Relaxed structures: CdLu on amorphous Al2O3

The learned potential PET-MAD made the oxide and the electrode by melting and quenching. DFT then relaxed the atoms toward forces of 0.1 eV/Å.

A periodic stack of oxide and electrode (Al58Cd24Lu23O87), relaxed in r2SCAN:
192
Lattice="10.5 0 0 0 10.5 0 0 0 27.3639" pbc="T T T"
O 8.964 2.52 0.004
O 9.16 5.819 0.146
O 0.868 6.792 0.213
Al 1.639 3.005 0.343
O 4.548 10.233 0.306
O 6.571 6.789 0.496
O 8.898 8.382 0.484
O 3.426 2.604 0.626
Al 8.627 10.22 0.566
Al 4.715 1.369 0.75
O 0.183 3.925 1.005
O 1.961 9.403 1.008
O 1.099 1.436 1.123
Al 5.174 5.887 1.092
Al 10.487 5.644 1.444
O 3.543 6.443 1.389
Al 7.536 7.874 1.51
O 9.22 0.796 1.845
Al 9.331 2.616 1.772
O 7.239 9.554 1.819
O 5.709 1.361 2.215
O 7.808 3.388 2.428
O 5.786 5.053 2.476
Al 0.389 0.834 2.65
O 1.155 6.107 2.727
Al 1.949 9.377 2.746
O 9.362 5.519 2.944
Al 7.625 5.145 3.009
Al 2.813 6.473 2.971
O 7.368 7.064 3.093
Al 6.506 10.46 3.086
O 0.196 9.568 3.195
O 10.392 2.413 3.317
Al 6.471 2.554 3.322
O 2.136 0.541 3.395
O 2.737 8.093 3.691
O 3.357 5.147 3.98
Al 0.07 6.025 4.141
O 7.153 1.177 4.236
Al 5.167 4.918 4.156
O 5.086 3.141 4.31
O 5.888 9.268 4.278
O 7.043 4.663 4.623
Al 6.646 7.654 4.603
Al 10.366 9.202 4.909
Al 0.003 2.936 4.98
O 5.293 6.533 4.973
O 0.371 7.497 5.042
O 0.697 4.624 5.076
Al 2.287 0.719 5.151
O 4.072 0.863 5.4
Al 2.438 4.862 5.503
Al 2.245 8.113 5.513
O 8.93 9.966 5.521
O 8.848 2.722 5.572
O 1.464 9.703 5.637
O 1.278 2.018 5.789
Al 5.108 9.964 5.804
Al 8.015 1.032 5.859
Al 4.633 2.511 5.956
Al 7.539 3.816 6.099
O 7.513 7.678 6.133
O 2.716 6.49 6.162
O 3.963 8.658 6.173
O 3.343 3.678 6.401
Al 4.413 6.97 6.458
O 6.26 2.704 6.677
O 6.626 10.396 6.666
Al 8.111 9.2 7.101
O 8 5.033 7.214
Al 7.237 6.606 7.673
O 5.405 6.641 7.803
Lu 1.891 2.73 7.885
O 7.221 8.386 8.511
Lu 6.398 1.373 8.592
Cd 9.328 1.474 8.569
Cd 0.291 9.535 8.551
Cd 3.593 0.538 8.844
Lu 9.346 4.531 8.86
Cd 1.02 6.683 8.896
Lu 5.321 8.051 9.565
Lu 8.761 7.786 9.883
Cd 2.445 8.938 10.413
Cd 6.731 5.277 10.495
Cd 4.542 3.123 10.794
Lu 0.729 1.445 10.982
Lu 1.952 5.048 11.289
Cd 8.13 10.312 11.318
Lu 4.855 0.196 11.685
Lu 7.78 2.666 11.789
Cd 9.394 5.443 11.786
Cd 6.845 7.621 12.337
Lu 0.223 8.256 12.4
Lu 3.68 7.834 12.965
Cd 2.132 0.047 13.325
Cd 2.967 2.886 13.406
Cd 0.001 3.517 13.416
Lu 5.442 4.841 13.355
Cd 9.758 0.784 13.687
Cd 5.565 1.835 14.114
Lu 7.31 9.702 14.373
Lu 1.777 5.673 14.569
Lu 8.831 6.411 14.57
Lu 8.01 3.076 15.301
Lu 0.647 8.899 15.394
Cd 4.765 6.868 15.572
Lu 3.844 10.043 15.732
Lu 1.143 2.048 15.941
Lu 4.745 3.689 16.554
Cd 9.088 0.38 16.819
Cd 10.337 4.759 16.817
Cd 6.201 0.967 16.862
Cd 7.136 5.611 16.907
Cd 6.428 8.53 17.112
Lu 2.35 6.972 17.563
Lu 9.449 7.741 17.788
Cd 1.23 10.029 18.026
Cd 3.221 1.534 18.169
Lu 7.733 2.968 18.616
Cd 0.289 2.436 18.938
O 2.097 6.337 19.602
O 4.902 5.213 19.683
O 9.745 7.357 19.908
O 7.906 4.582 20.104
O 6.662 2.063 20.326
Al 6.47 5.556 20.346
Al 3.546 5.84 20.523
O 6.874 7.281 20.565
Al 0.685 6.652 20.65
O 8.108 9.68 20.679
Al 6.979 0.407 20.955
Al 9.371 3.892 20.952
Al 8.502 8.038 20.975
O 4.139 7.286 21.459
Al 5.625 8.218 21.494
O 5.418 9.993 21.489
O 0.067 5.141 21.574
Al 6.552 3.047 21.85
O 2.805 5.216 22.031
O 1.328 7.629 21.971
O 6.166 4.853 22.092
O 8.36 3.259 22.358
O 7.054 1.085 22.605
O 9.091 7.655 22.642
O 4.96 2.406 22.777
Al 4.99 0.541 22.861
Al 1.28 4.884 22.877
Al 2.91 6.975 22.867
O 6.408 7.746 23.021
O 3.121 0.773 23.27
Al 3.207 2.571 23.428
Al 5.957 6.03 23.394
Al 8.28 1.958 23.526
O 1.542 3.216 23.483
Al 0.238 7.647 23.491
O 3.315 8.553 23.813
O 1.406 6.293 23.965
O 0.597 9.418 23.963
O 4.351 6.268 24.064
Al 7.969 7.756 24.079
O 9.775 1.344 24.231
Al 2.298 9.941 24.156
O 5.388 0.403 24.608
O 8.04 9.531 24.585
O 7.202 2.4 24.84
Al 0.387 2.688 24.795
O 7.152 6.177 24.752
Al 5.465 2.145 24.916
Al 9.71 10.12 24.865
O 3.96 3.079 24.969
Al 4.37 7.752 25.014
O 9.615 7.56 25.083
O 9.998 4.08 25.195
Al 6.566 9.943 25.567
O 5.803 8.413 25.677
O 2.345 10.181 25.919
O 1.285 2.084 26.15
Al 6.715 5.702 26.389
O 3.317 7.643 26.442
O 10.055 10.275 26.599
Al 7.374 2.341 26.651
Al 3.998 3.69 26.653
O 7.441 4.183 26.651
Al 9.235 4.198 26.733
O 7.385 0.444 26.805
O 5.543 2.325 26.775
Al 9.852 7.313 26.794
O 2.425 4.564 26.913
O 5.02 5.14 26.854
Al 1.133 0.45 27.024
Al 2.495 6.29 27.22
Al 3.233 9.276 27.183

A periodic stack of oxide and electrode (Al58Cd24Lu23O87), relaxed in r2SCAN:
192
Lattice="10.5 0 0 0 10.5 0 0 0 26.9253" pbc="T T T"
O 6.772 2.693 0.208
O 1.935 1.257 0.29
Al 7.967 1.445 0.516
Al 2.181 7.677 0.606
O 6.663 7.599 0.695
O 3.935 7.715 0.968
O 1.704 9.265 0.976
O 0.044 3.039 1.208
O 4.717 3.609 1.173
Al 6.544 4.277 1.232
Al 10.452 9.445 1.185
Al 0.977 4.582 1.338
O 1.554 6.479 1.688
Al 2.136 0.358 1.847
O 9.691 8.079 1.854
O 8.484 1.593 2.134
O 9.919 5.109 2.174
O 5.952 5.636 2.338
O 0.378 0.264 2.404
Al 9.222 3.411 2.38
Al 6.823 7.15 2.469
Al 3.648 3.305 2.572
O 2.236 4.315 2.624
O 7.513 3.89 2.69
Al 4.11 8.163 2.694
O 3.173 1.612 2.876
Al 9.862 6.714 2.885
O 3.301 9.685 2.974
O 5.79 8.395 3.239
Al 2.114 5.936 3.279
Al 9.562 0.996 3.383
O 8.198 6.83 3.559
O 3.577 6.786 3.742
Al 6.298 4.514 3.908
O 9.665 2.756 4.01
O 4.616 3.837 3.995
Al 3.713 0.458 4.141
O 0.676 6.441 4.161
O 8.925 10.391 4.486
O 5.46 0.379 4.72
Al 5.932 9.158 4.887
O 6.203 5.991 5.013
O 6.956 3.102 5.14
O 2.088 3.458 5.181
Al 8.687 3.474 5.32
Al 4.547 6.588 5.297
Al 7.93 6.756 5.376
Al 3.726 3.772 5.57
O 2.847 0.119 5.651
O 4.542 8.335 5.681
O 7.309 8.514 5.702
Al 8.931 9.345 5.836
Al 6.101 1.71 5.863
O 8.647 5.156 5.886
Al 0.54 6.742 5.909
O 9.558 7.663 5.858
O 4.457 2.313 6.312
O 3.795 5.382 6.33
O 1.984 7.618 6.441
Al 0.973 3.419 6.477
Al 3.103 9.02 6.624
O 9.709 2.829 6.665
O 0.727 5.195 6.907
O 7.162 0.953 7.059
Al 3.185 1.225 7.1
O 9.638 10.323 7.129
Al 8.883 1.414 7.631
O 1.91 2.406 7.582
Lu 2.53 6.143 8.11
Lu 9.227 4.85 8.162
Lu 0.166 9.827 8.957
Cd 3.42 10.052 9.054
Lu 6.64 10.461 9.13
Cd 8.883 7.519 9.411
Cd 6.652 3.191 9.511
Cd 6.547 6.045 9.611
Lu 1.937 2.382 9.735
Cd 9.407 1.846 10.206
Cd 4.263 7.688 10.297
Cd 4.598 1.737 10.951
Lu 1.151 7.277 10.964
Cd 0.213 4.31 11.09
Lu 4.065 4.871 11.385
Lu 2.135 10.285 11.787
Cd 7.254 1.23 11.926
Lu 8.811 9.26 11.853
Cd 9.258 6.408 12.335
Cd 5.269 9.682 12.414
Cd 6.383 7.026 12.532
Lu 7.427 4.114 12.578
Cd 2.715 2.58 13.007
Cd 3.311 7.628 13.247
Lu 10.255 1.766 13.278
Lu 1.295 5.312 13.845
Lu 0.384 8.593 14.315
Lu 5.521 1.672 14.377
Cd 4.921 5.039 14.368
Cd 8.172 10.382 14.651
Lu 2.812 10.396 14.846
Lu 8.439 6.265 15.184
Lu 5.752 8.723 15.511
Cd 10.006 3.544 15.761
Cd 7.173 3.575 15.924
Lu 2.587 3.012 16.046
Cd 3.223 6.666 16.1
Cd 0.118 0.769 16.284
Cd 0.513 6.168 16.665
Cd 4.525 0.507 17.081
Cd 6.058 6.06 17.146
Cd 8.9 8.531 17.238
Lu 7.554 0.8 17.503
Lu 1.528 9.007 17.724
Lu 5.576 3.351 18.516
Lu 8.895 4.936 18.595
Al 2.561 1.232 18.9
Lu 5.743 8.449 19.026
O 1.64 10.228 19.515
O 6.877 0.199 19.575
O 4.237 1.718 19.843
O 9.845 3.723 20.127
O 7.481 8.243 20.14
O 1.869 2.312 20.215
O 9.43 0.883 20.322
Al 8.534 2.464 20.285
O 4.714 4.187 20.314
Al 8.266 9.84 20.446
Al 5.455 0.655 20.574
O 4.636 9.623 20.569
O 4.83 7.047 20.691
Al 0.388 10.419 20.733
Al 3.446 3.04 20.809
Al 8.196 6.771 20.87
Al 0.833 3.505 20.978
O 9.854 9.048 21.187
Al 5.326 5.496 21.271
O 2.227 4.537 21.35
O 7.044 5.335 21.54
Al 4.367 8.363 21.702
O 5.845 1.419 22.1
O 8.136 2.661 22.128
O 7.797 10.106 22.161
O 1.033 0.178 22.444
O 3.684 2.876 22.6
O 8.056 7.436 22.606
O 0.461 2.934 22.66
Al 7.956 4.347 22.671
O 2.953 8.549 22.748
Al 9.046 8.924 22.844
Al 3.082 4.513 22.874
Al 7.512 1.139 22.975
O 4.629 5.4 23
O 5.351 8.586 23.17
Al 1.512 9.255 23.398
Al 0.305 1.397 23.506
O 9.399 4.988 23.473
Al 4.904 1.946 23.559
Al 6.868 7.977 23.788
O 0.057 8.374 23.777
O 9.219 0.758 23.956
Al 0.325 4.128 23.961
O 3.913 0.599 24.134
O 1.923 4.925 24.125
Al 3.966 9.3 24.16
O 7.119 4.452 24.263
O 6.434 1.197 24.456
Al 5.456 5.108 24.622
O 8.049 9.029 24.55
O 1.295 1.732 24.925
O 4.789 3.408 25.003
O 2.295 9.569 24.984
O 6.423 6.846 25.142
Al 8.634 4.754 25.271
Al 10.463 7.754 25.44
O 10.028 3.639 25.476
Al 8.824 10.338 25.54
Al 2.699 0.762 25.63
Al 2.469 5.5 25.722
O 9.228 6.516 25.693
O 4.978 9.048 25.658
Al 5.809 0.143 25.776
O 4.2 6.018 25.754
O 1.556 7.055 25.979
O 9.976 9.184 26.369
O 4.46 1.057 26.532
Al 7.698 6.805 26.476
Al 5.112 7.481 26.524
O 9.48 1.211 26.553
Al 0.453 2.295 26.555
Al 5.05 2.694 26.621
O 7.312 10.492 26.674
O 1.853 4.312 26.772
O 7.549 5.085 26.853

A periodic stack of oxide and electrode (Al58Cd24Lu23O87), relaxed in r2SCAN:
192
Lattice="10.5 0 0 0 10.5 0 0 0 27.6731" pbc="T T T"
O 8.304 1.759 0.329
Al 6.704 9.027 0.288
O 5.926 0.202 0.351
O 5.825 7.494 0.432
O 0.297 10.465 0.375
Al 6.656 5.968 0.649
Al 9.526 7.17 0.733
Al 9.808 1.221 1.089
Al 3.648 6.322 1.253
Al 1.703 9.184 1.257
O 5.15 5.189 1.385
Al 2.355 1.822 1.458
Al 7.132 0.986 1.649
O 8.229 6.263 1.615
O 0.486 7.758 1.679
O 3.214 8.024 1.899
O 0.628 2.193 1.95
O 7.223 9.637 2.006
O 2.346 0.178 2.164
O 6.138 2.331 2.161
O 3.324 3.072 2.196
Al 5.066 3.646 2.362
O 2.473 5.514 2.43
O 8.903 1.109 2.637
Al 1.197 6.632 2.966
Al 8.444 5.878 3.332
O 10.25 5.731 3.533
Al 10.225 1.776 3.569
Al 3.668 8.377 3.598
Al 7.057 8.912 3.578
Al 2.791 4.041 3.657
O 7.565 4.442 3.73
O 5.445 8.131 3.918
Al 2.438 0.532 3.95
O 4.566 4.335 3.987
O 8.124 7.515 4.022
O 2.036 7.632 4.195
O 0.684 0.461 4.386
O 3.559 9.871 4.438
O 2.835 2.158 4.544
O 10.15 3.036 4.763
O 1.763 4.785 4.949
O 7.282 10.028 4.876
Al 6.997 3.453 5.039
Al 10.458 4.766 5.112
O 5.709 2.106 5.314
Al 4.769 5.016 5.634
O 4.267 6.63 5.739
Al 8.746 7.533 5.716
Al 5.439 7.875 5.702
O 10.277 8.464 5.655
Al 6.936 0.877 5.861
Al 4.019 2.221 5.878
O 8.068 2.278 5.852
O 9.156 5.785 5.932
Al 1.498 7.811 5.867
Al 0.359 10.137 5.943
O 6.392 4.669 6.188
O 3.681 3.888 6.486
O 7.061 7.633 6.507
O 1.926 9.438 6.534
Al 9.703 2.551 6.582
Al 2.091 4.74 6.823
O 10.044 0.805 6.919
O 4.978 9.055 6.91
O 0.435 3.901 6.982
O 1.664 6.522 7.013
O 3.963 1.097 7.221
Al 3.453 9.882 7.456
O 6.934 0.277 7.562
Lu 7.596 5.581 7.707
Al 6.538 8.913 7.929
Lu 8.849 0.388 8.73
Lu 5.352 1.292 9.03
Cd 9.326 7.853 8.988
Lu 1.743 7.018 9.148
Lu 0.304 3.938 9.271
Cd 3.517 4.412 9.362
Cd 8.037 3.118 9.479
Cd 5.125 6.881 9.722
Cd 3.358 9.461 10.116
Cd 6.364 9.277 10.659
Lu 1.136 0.758 11.088
Lu 6.014 4.353 11.211
Cd 3.804 2.173 11.467
Lu 9.27 5.972 11.527
Cd 9.032 9.153 11.506
Lu 7.544 1.336 12.083
Lu 2.279 4.891 12.124
Cd 10.086 3.209 12.352
Lu 1.129 8.111 12.444
Cd 6.247 7.178 12.759
Lu 4.276 9.939 12.986
Cd 10.042 0.203 13.684
Cd 5.402 2.61 13.886
Lu 2.043 2.252 14.039
Lu 7.671 4.603 14.12
Cd 3.387 7.056 14.102
Lu 8.701 8.025 14.601
Lu 0.589 5.54 14.951
Cd 7.325 0.329 15.131
Cd 9.596 2.482 15.254
Lu 1.719 9.553 15.422
Cd 4.248 0.923 15.841
Lu 4.062 4.54 15.804
Lu 5.243 8.406 16.063
Cd 7.194 5.995 16.698
Cd 1.72 1.937 17.011
Lu 6.862 2.92 17.023
Cd 2.785 7.111 17.108
Cd 10.488 7.913 17.197
Lu 9.517 0.672 17.753
Cd 9.586 4.049 17.869
Cd 7.8 8.469 17.87
Cd 6.165 0.183 18.052
Cd 2.033 4.514 18.116
Lu 3.005 9.917 18.334
Lu 5.011 6.054 19.057
O 9.606 0.655 19.996
Al 8.081 2.046 20.214
Al 8.433 9.71 20.255
O 2.366 9.542 20.399
O 10.1 8.833 20.551
O 6.741 3.335 20.725
O 6.468 6.026 20.708
O 3.415 6.459 20.686
Al 0.652 10.288 20.873
O 7.289 0.486 21.03
O 1.286 1.648 21.01
O 4.636 1.221 21.062
O 5.096 8.765 21.117
O 3.586 3.48 21.214
Al 3.334 8.219 21.173
O 9.101 3.202 21.259
Al 2.97 1.761 21.435
Al 5.276 2.874 21.473
Al 7.755 4.704 21.488
Al 2.836 5.043 21.646
O 9.18 5.89 21.616
Al 6.351 7.538 21.584
Al 9.468 7.642 21.623
O 7.869 8.416 21.594
Al 5.715 10.41 21.618
Al 0.248 2.917 21.763
O 1.108 4.569 21.977
O 0.734 10.031 22.65
Al 10.435 5.612 22.887
O 0.181 7.366 22.919
O 2.957 7.986 22.888
O 2.908 1.257 23.137
O 5.282 2.819 23.245
O 7.301 4.862 23.177
O 3.563 5.304 23.244
O 5.84 7.322 23.266
O 5.452 10.435 23.379
O 0.31 2.344 23.469
Al 1.364 8.493 23.686
Al 1.31 0.765 23.825
Al 4.146 6.923 23.897
Al 4.436 1.417 24.072
Al 4.56 4.147 24.24
Al 6.747 6.086 24.225
O 10.215 4.983 24.506
O 1.811 9.806 24.824
Al 5.408 9.524 24.946
Al 0.042 3.204 25.033
O 5.246 5.565 25.002
O 3.654 2.886 25.064
O 1.791 7.067 25.139
O 8.112 6.734 25.198
O 4.282 8.158 25.247
O 9.909 9.242 25.523
O 4.574 0.463 25.592
O 1.019 1.51 25.667
O 9.03 3.404 25.93
Al 8.436 8.432 25.857
O 6.837 9.187 25.895
Al 8.952 5.281 25.962
Al 2.399 2.556 26.188
O 1.388 4.001 26.161
Al 1.333 5.784 26.323
Al 2.905 7.881 26.282
Al 0.773 10.052 26.306
O 6.005 2.644 26.627
Al 7.618 3.071 26.975
Al 4.995 1.329 27.067
O 10.2 6.104 27.068
O 7.536 4.904 27.166
O 2.111 9.088 27.231
O 2.796 6.37 27.334
O 3.196 1.799 27.562
O 8.438 8.304 27.634

A periodic stack of oxide and electrode (Al58Cd24Lu23O87), relaxed in r2SCAN:
192
Lattice="10.5 0 0 0 10.5 0 0 0 26.9423" pbc="T T T"
O 7.438 3.03 0.021
O 8.436 5.637 0.201
O 7.712 0.342 0.339
Al 1.808 3.987 0.361
Al 4.654 5.179 0.619
Al 7.254 6.94 0.663
O 2.957 5.142 0.928
O 4.306 10.193 0.967
O 4.734 2.211 1.117
O 3.093 8.19 1.3
Al 6.345 2.908 1.402
Al 2.272 9.871 1.437
O 0.356 5.948 1.485
Al 1.499 7.355 1.531
Al 0.234 1.842 1.573
O 6.514 8.357 1.641
O 1.01 3.413 1.868
O 5.77 4.531 1.915
Al 7.999 0.465 2.044
O 1.744 0.988 2.019
Al 4.763 8.476 1.995
Al 4.867 0.813 2.332
O 0.888 8.955 2.258
O 6.598 1.468 2.52
O 9.275 1.639 2.513
O 7.592 6.417 2.537
O 8.687 9.505 2.634
Al 1.268 5.043 2.85
O 2.044 6.643 3.144
Al 2.205 2.306 3.212
O 4.799 6.929 3.16
Al 7.669 8.181 3.164
O 4.941 9.745 3.283
Al 6.083 5.58 3.379
O 3.817 1.605 3.622
O 2.626 4 3.613
Al 10.274 8.992 3.726
Al 8.942 5.847 3.79
O 9.258 7.54 3.989
Al 9.765 1.587 4.215
O 0.001 5.048 4.184
O 0.879 2.053 4.27
Al 3.33 6.943 4.286
O 7.538 5.067 4.537
O 9.668 10.425 4.746
O 5.13 4.924 4.805
O 6.9 8.466 4.797
Al 5.363 9.323 4.958
Al 3.538 4.292 5.078
O 3.761 8.436 5.247
O 0.939 8.566 5.162
Al 4.043 1.369 5.357
O 8.662 2.358 5.381
O 5.639 0.594 5.516
O 2.598 5.734 5.535
Al 0.897 5.136 5.787
Al 6.546 4.817 6.043
Al 2.362 9.238 6.011
O 2.698 0.465 6.063
Al 7.041 1.646 6.107
O 3.576 2.891 6.156
O 0.875 3.532 6.514
Al 9.44 10.44 6.503
O 6.266 3.115 6.598
Al 7.408 8.167 6.636
Al 9.813 2.757 6.745
Al 0.242 7.865 6.741
O 9.185 8.72 6.742
O 10.472 6.145 6.88
O 0.103 1.166 7.046
Al 1.856 1.887 7.12
O 7.979 0.65 7.202
O 1.725 8.542 7.509
O 9 3.371 8.138
Lu 4.682 3.303 8.238
Cd 6.501 6.379 8.204
Lu 9.477 5.331 8.854
Lu 8.331 1.589 9.226
Cd 2.014 4.503 9.569
Lu 2.305 8.38 9.561
Cd 2.483 1.397 9.737
Cd 9.181 8.409 9.712
Cd 5.408 0.961 10.016
Cd 4.521 5.85 10.078
Lu 6.107 8.53 10.466
Cd 6.393 3.552 11.039
Cd 0.68 6.483 11.526
Lu 0.189 2.804 11.632
Lu 0.276 10.043 11.711
Lu 7.676 0.835 12.136
Cd 8.74 5.031 12.205
Cd 3.517 7.476 12.229
Lu 3.289 3.875 12.34
Lu 3.56 0.138 12.387
Cd 8.573 7.939 12.561
Lu 5.976 5.954 13.089
Cd 5.977 9.089 13.643
Cd 5.599 2.321 13.728
Cd 0.79 4.688 14.15
Lu 1.342 8.208 14.309
Lu 1.22 1.266 14.573
Lu 8.695 2.982 14.658
Lu 8.923 9.977 14.742
Cd 3.406 5.964 14.852
Lu 8.79 6.378 15.161
Cd 3.41 3.155 15.519
Cd 3.824 9.967 15.485
Cd 6.109 4.434 15.664
Lu 5.774 7.503 16.262
Lu 6.515 0.955 16.451
Cd 0.654 9.617 16.958
Cd 9.779 1.715 17.184
Lu 0.973 4.868 17.246
Cd 8.388 8.506 17.337
Cd 2.818 7.562 17.379
Lu 2.735 1.221 17.779
Lu 8.069 4.255 17.862
Cd 4.151 4.957 17.867
Cd 5.114 9.626 18.394
Al 0.285 7.535 18.654
O 10.393 5.769 18.977
Lu 6.499 6.804 19.547
Al 0.826 10.197 19.628
O 7.919 5.193 19.753
O 2.345 0.689 19.88
Lu 7.909 10.222 19.932
O 0.655 8.482 20.248
O 9.929 0.588 20.254
Al 9.529 5.325 20.565
O 7.794 8.131 20.599
O 7.776 2.108 20.724
Al 9.513 2.114 21.025
O 4.771 2.538 20.958
O 10.316 3.693 20.965
Al 3.254 1.551 21.074
Al 6.427 2.839 21.493
O 0.537 6.127 21.528
O 5.447 7.341 21.499
O 2.439 3.028 21.599
Al 1.379 4.457 21.777
Al 1.093 7.853 21.841
Al 4.06 3.919 21.892
O 3.146 5.394 21.909
O 6.016 4.532 22.011
O 2.869 8.088 22.141
Al 6.856 8.301 22.079
O 7.195 10.001 22.203
O 8.741 5.613 22.29
Al 4.048 6.81 22.426
O 1.234 10.081 22.415
O 3.778 0.614 22.58
O 9.362 1.345 22.722
Al 7.149 5.588 22.996
Al 2.84 9.65 22.959
O 6.383 1.935 23.09
Al 7.727 0.798 23.209
O 0.732 4.536 23.434
Al 10.162 6.008 23.37
Al 0.256 0.566 23.464
O 4.241 3.382 23.64
O 6.987 7.324 23.568
O 0.506 7.621 23.582
Al 4.731 1.662 23.677
O 4.641 6.362 24.14
O 0.966 1.929 24.401
Al 5.01 4.662 24.601
O 6.789 4.826 24.602
O 2.85 9.101 24.64
Al 0.189 3.523 24.727
O 7.817 0.443 24.922
O 9.396 5.708 24.94
O 0.231 10.105 24.954
O 9.009 3.051 25.078
Al 1.083 8.536 25.084
Al 6.016 7.398 25.163
O 4.375 1.094 25.324
O 5.454 9.127 25.534
Al 8.134 4.495 25.762
Al 1.106 0.986 25.932
Al 3.875 9.906 26.015
O 7.573 7.99 26.138
Al 7.145 9.691 26.06
Al 8.445 1.686 26.188
O 4.641 4 26.179
O 0.606 4.463 26.192
Al 4.011 2.363 26.501
O 0.794 7.494 26.505
O 2.282 2.432 26.598
Al 10.199 6.013 26.641
O 2.138 10.241 26.654
O 5.651 6.439 26.789
O 10.179 1.489 26.904

A periodic stack of oxide and electrode (Al58Cd24Lu23O87), relaxed in r2SCAN:
192
Lattice="10.5 0 0 0 10.5 0 0 0 26.3991" pbc="T T T"
Al 7.089 4.491 0.194
O 10.149 10.308 0.226
O 7.671 8.614 0.462
Al 10.009 3.488 0.628
O 1.859 6.06 0.804
Al 0.207 6.466 0.926
O 6.958 6.012 1.114
O 9.145 2.039 1.317
O 4.453 1.784 1.444
O 1.304 3.329 1.392
O 6.575 3.504 1.547
O 4.078 4.7 1.472
Al 7.354 1.899 1.601
O 2.489 9.653 1.56
O 9.884 5.022 1.652
Al 4.964 10.44 1.688
O 6.708 0.264 1.784
Al 9.961 0.531 1.846
O 0.241 7.851 2.117
O 5.538 8.604 2.127
Al 4.94 3.309 2.206
Al 2.729 5.578 2.217
Al 7.333 9.148 2.171
O 0.897 1.146 2.569
Al 1.835 8.421 2.623
O 9.014 9.806 2.772
Al 7.045 6.076 2.885
O 3.066 7.217 2.922
Al 2.456 0.42 3.089
Al 1.346 2.915 3.144
O 7.841 7.643 3.106
O 4.204 0.015 3.31
O 7.616 2.04 3.421
Al 9.639 4.788 3.407
Al 4.705 7.691 3.425
Al 9.518 8.074 3.473
O 2.116 4.702 3.649
O 7.917 4.748 3.639
O 5.493 6.13 3.686
O 2.667 2.017 3.922
O 5.332 3.472 3.912
O 10.022 6.343 4.033
O 1.645 9.55 4.006
O 10.382 3.364 4.141
Al 7.094 3.397 4.53
Al 8.089 0.909 4.697
Al 5.03 10.29 4.865
O 4.721 8.551 4.966
O 6.732 10.412 4.956
O 9.851 0.733 5.062
Al 4.914 4.826 5.067
O 10.023 8.449 5.207
Al 2.357 5.122 5.449
Al 0.507 9.91 5.378
O 3.776 6.181 5.614
Al 2.974 2.156 5.66
Al 10.133 6.734 5.728
O 8.073 2.42 5.797
Al 10.103 2.444 5.789
O 3.521 3.808 5.84
O 6.454 4.519 5.886
O 3.921 0.641 6.007
O 1.338 2.254 6.309
O 0.981 5.746 6.324
Al 4.612 7.53 6.416
O 8.9 6.034 6.718
O 1.416 10.131 6.841
O 6.136 6.993 6.991
Al 7.197 5.61 7.108
Al 3.118 10.186 7.391
O 3.725 8.508 7.577
Lu 8.006 2.362 8.063
Lu 10.292 5.152 8.205
Cd 8.742 9.865 8.203
Lu 0.759 1.328 8.279
Cd 6.942 7.676 9.167
Cd 2.732 3.912 9.333
Cd 3.611 1.089 9.649
Cd 0.331 8.093 9.614
Cd 7.31 4.769 9.747
Lu 3.551 8.145 9.731
Cd 6.018 10.18 10.132
Lu 9.827 3.198 11.107
Cd 1.429 10.313 11.1
Lu 8.849 10.289 11.123
Cd 4.643 5.216 11.154
Cd 9.052 6.372 11.224
Lu 1.516 5.834 11.385
Lu 6.256 2.431 11.456
Lu 2.627 2.735 12.112
Lu 6.19 7.69 12.07
Lu 4.361 0.013 12.648
Cd 2.525 8.154 13.041
Lu 7.536 5.01 13.48
Cd 8.586 2.125 13.616
Lu 9.71 7.789 13.784
Lu 0.666 0.528 13.907
Cd 7.285 10.033 13.908
Lu 3.962 5.427 14.15
Lu 0.396 4.277 14.359
Cd 2.951 2.276 14.938
Cd 6.376 7.443 15.044
Lu 5.975 2.174 15.361
Lu 3.334 9.771 15.604
Cd 1.531 6.709 15.724
Cd 8.736 0.695 16.208
Cd 0.246 9.15 16.494
Cd 8.624 3.575 16.568
Cd 5.974 4.923 16.619
Lu 8.914 6.498 16.792
Cd 4.207 7.178 16.896
Cd 1.2 1.373 17.151
Lu 2.963 4.262 17.207
Lu 6.448 9.583 17.372
Cd 4.119 1.41 17.672
Cd 2.719 9.318 18.372
Al 0.265 3.504 18.486
O 1.756 4.503 18.993
Lu 6.506 2.796 19.138
Lu 9.652 10.367 19.219
Al 8.003 7.64 19.306
O 6.55 9.954 19.552
Al 8.751 5.042 19.711
O 8.132 1.512 19.924
O 9.761 3.506 20.008
O 6.998 4.59 20.228
O 9.38 8.479 20.292
O 3.871 8.669 20.331
Al 2.269 5.386 20.381
O 6.426 7.34 20.427
O 1.556 7.034 20.545
Al 5.539 8.874 20.525
O 0.224 0.903 20.814
O 4.002 5.442 20.878
Al 5.787 5.726 20.866
Al 6.92 0.583 20.997
O 5.741 1.934 21.109
Al 9.408 2.048 21.17
O 9.66 5.768 21.155
Al 10.401 7.369 21.217
Al 2.733 8.044 21.426
O 2.899 1.525 21.928
Al 1.488 0.606 22.02
O 1.734 4.771 22.022
O 5.876 9.872 21.966
O 8.372 0.502 22.091
O 1.744 9.323 22.07
Al 10.467 4.677 22.306
Al 4.439 2.067 22.356
O 9.858 3.04 22.587
O 6.111 5.766 22.689
Al 3.323 5.226 22.807
O 3.286 7.099 22.785
O 8.05 7.981 22.825
O 4.475 3.761 22.942
O 0.182 7.485 23.007
Al 8.388 9.678 23.232
Al 6.599 7.272 23.465
O 0.797 0.349 23.68
O 7.325 3.106 23.695
Al 6.013 4.255 23.666
Al 0.946 9.008 23.69
Al 5.507 10.029 23.691
O 9.63 5.177 23.818
O 4.931 1.201 23.958
O 5.22 8.313 23.992
Al 9.287 6.919 24.158
Al 9.139 3.426 24.271
O 7.123 10.278 24.327
O 9.615 9.156 24.418
Al 7.327 1.529 24.62
O 3.266 5.576 24.591
Al 3.675 7.387 24.578
O 9.052 1.607 24.735
O 7.458 6.803 24.933
O 2.349 8.709 24.953
Al 0.162 1.04 25.196
O 5.801 4.587 25.392
O 0.428 2.96 25.485
O 3.616 3.145 25.766
Al 4.744 1.692 25.94
O 9.943 7.209 25.93
O 1.89 0.975 25.969
O 8.633 4.015 25.968
Al 4.151 5.021 26.027
O 6.518 1.849 26.115
O 4.724 6.932 26.081
Al 9.263 8.866 26.131
Al 2.707 9.946 26.228
Al 2.019 2.708 26.292
O 4.434 10.369 26.275
Al 6.48 7.299 26.385
